Relaxed structures: Rh(111) on N-ended MoN(11−20) (δ-MoN structure)

The metal film is strained to fit the substrate, and the learned potential PET-MAD placed it. DFT then relaxed the substrate's upper half and the film's two nearest planes, with the rest of the film rigid.

The substrate's slab alone (48 Mo and 48 N atoms), relaxed in r2SCAN+rVV10:
96
Lattice="0 -5.6299 0 19.8265 0 0 0 0 27.0437" pbc="T T F"
N 1.543 -4.289 5.5
N 6.487 -4.289 5.532
N 11.457 -4.289 5.5
N 16.401 -4.289 5.532
N 3.425 -1.473 5.532
N 8.369 -1.473 5.5
N 13.339 -1.473 5.532
N 18.282 -1.473 5.5
Mo 0.164 -2.909 5.664
Mo 5.072 -2.859 5.676
Mo 10.077 -2.909 5.664
Mo 14.985 -2.859 5.676
Mo 9.75 -0.094 5.665
Mo 19.663 -0.094 5.665
Mo 4.842 -0.044 5.676
Mo 14.755 -0.044 5.676
Mo 2.514 -5.617 6.649
Mo 12.428 -5.617 6.649
Mo 7.398 -2.8 6.65
Mo 17.311 -2.8 6.65
N 4.072 -4.188 6.888
N 13.986 -4.188 6.888
N 9.051 -4.133 6.86
N 18.964 -4.133 6.86
Mo 2.448 -2.816 6.882
Mo 12.362 -2.816 6.882
N 5.84 -1.372 6.889
N 15.754 -1.372 6.889
N 0.861 -1.318 6.861
N 10.774 -1.318 6.861
Mo 7.464 -0.001 6.88
Mo 17.377 -0.001 6.88
Mo 9.777 -5.621 8.288
Mo 19.691 -5.621 8.288
N 1.652 -4.354 8.288
N 11.565 -4.354 8.288
N 6.608 -4.176 8.288
N 16.521 -4.176 8.288
Mo 0.136 -2.806 8.288
Mo 4.957 -2.835 8.288
Mo 10.049 -2.806 8.288
Mo 14.87 -2.835 8.288
N 8.261 -1.539 8.288
N 18.174 -1.539 8.288
N 3.305 -1.361 8.288
N 13.219 -1.361 8.288
Mo 4.957 -0.02 8.288
Mo 14.87 -0.02 8.288
Mo 7.503 -5.621 9.601
Mo 17.416 -5.621 9.601
Mo 2.41 -2.806 9.601
Mo 12.324 -2.806 9.601
N 4.138 -4.174 9.745
N 14.052 -4.174 9.745
N 5.775 -1.36 9.745
N 15.688 -1.36 9.745
Mo 2.595 -5.625 9.761
Mo 12.508 -5.625 9.761
N 9.151 -4.188 9.776
N 19.064 -4.188 9.776
Mo 7.319 -2.81 9.761
Mo 17.232 -2.81 9.761
N 0.763 -1.373 9.776
N 10.676 -1.373 9.776
N 6.638 -4.322 11.148
N 16.551 -4.322 11.148
N 3.276 -1.507 11.148
N 13.189 -1.507 11.148
Mo 0.043 -5.607 11.199
Mo 4.8 -5.565 11.221
Mo 9.956 -5.607 11.199
Mo 14.714 -5.565 11.221
Mo 5.114 -2.75 11.222
Mo 9.872 -2.796 11.2
Mo 15.027 -2.75 11.222
Mo 19.785 -2.796 11.2
N 0.992 -4.233 12.443
N 10.905 -4.233 12.443
N 8.924 -1.418 12.44
N 18.837 -1.418 12.44
N 3.951 -4.158 12.51
N 13.864 -4.158 12.51
Mo 2.442 -2.831 12.482
Mo 7.405 -2.824 12.497
Mo 12.355 -2.831 12.482
Mo 17.318 -2.824 12.497
N 5.964 -1.344 12.51
N 15.877 -1.344 12.51
Mo 2.511 -0.008 12.497
Mo 7.473 -0.017 12.481
Mo 12.424 -0.008 12.497
Mo 17.386 -0.017 12.481
N 7.582 -4.263 13.701
N 17.495 -4.263 13.701
N 2.334 -1.447 13.702
N 12.248 -1.447 13.702

The strained film alone (72 Rh atoms), relaxed in r2SCAN+rVV10:
72
Lattice="0 -5.6299 0 19.8265 0 0 0 0 27.0437" pbc="T T F"
Rh 18.12 -5.625 15.857
Rh 2.699 -5.312 15.857
Rh 7.105 -5 15.857
Rh 11.511 -4.687 15.857
Rh 15.917 -4.374 15.857
Rh 0.496 -4.061 15.857
Rh 4.902 -3.748 15.857
Rh 9.308 -3.436 15.857
Rh 13.714 -3.123 15.857
Rh 18.12 -2.81 15.857
Rh 2.699 -2.497 15.857
Rh 7.105 -2.185 15.857
Rh 11.511 -1.872 15.857
Rh 15.917 -1.559 15.857
Rh 0.496 -1.246 15.857
Rh 4.902 -0.934 15.857
Rh 9.308 -0.621 15.857
Rh 13.714 -0.308 15.857
Rh 1.155 -5.466 18.017
Rh 5.561 -5.153 18.017
Rh 9.967 -4.84 18.017
Rh 14.373 -4.527 18.017
Rh 18.779 -4.215 18.017
Rh 3.358 -3.902 18.017
Rh 7.764 -3.589 18.017
Rh 12.17 -3.276 18.017
Rh 16.576 -2.964 18.017
Rh 1.155 -2.651 18.017
Rh 5.561 -2.338 18.017
Rh 9.967 -2.025 18.017
Rh 14.373 -1.712 18.017
Rh 18.779 -1.4 18.017
Rh 3.358 -1.087 18.017
Rh 7.764 -0.774 18.017
Rh 12.17 -0.461 18.017
Rh 16.576 -0.149 18.017
Rh 19.447 -5.614 20.164
Rh 4.026 -5.301 20.164
Rh 8.432 -4.989 20.164
Rh 12.838 -4.676 20.164
Rh 17.244 -4.363 20.164
Rh 1.823 -4.05 20.164
Rh 6.229 -3.738 20.164
Rh 10.635 -3.425 20.164
Rh 15.041 -3.112 20.164
Rh 19.447 -2.799 20.164
Rh 4.026 -2.486 20.164
Rh 8.432 -2.174 20.164
Rh 12.838 -1.861 20.164
Rh 17.244 -1.548 20.164
Rh 1.823 -1.235 20.164
Rh 6.229 -0.923 20.164
Rh 10.635 -0.61 20.164
Rh 15.041 -0.297 20.164
Rh 2.557 -5.406 22.351
Rh 6.963 -5.093 22.351
Rh 11.369 -4.78 22.351
Rh 15.775 -4.467 22.351
Rh 0.354 -4.155 22.351
Rh 4.76 -3.842 22.351
Rh 9.166 -3.529 22.351
Rh 13.572 -3.216 22.351
Rh 17.978 -2.904 22.351
Rh 2.557 -2.591 22.351
Rh 6.963 -2.278 22.351
Rh 11.369 -1.965 22.351
Rh 15.775 -1.652 22.351
Rh 0.354 -1.34 22.351
Rh 4.76 -1.027 22.351
Rh 9.166 -0.714 22.351
Rh 13.572 -0.401 22.351
Rh 17.978 -0.089 22.351
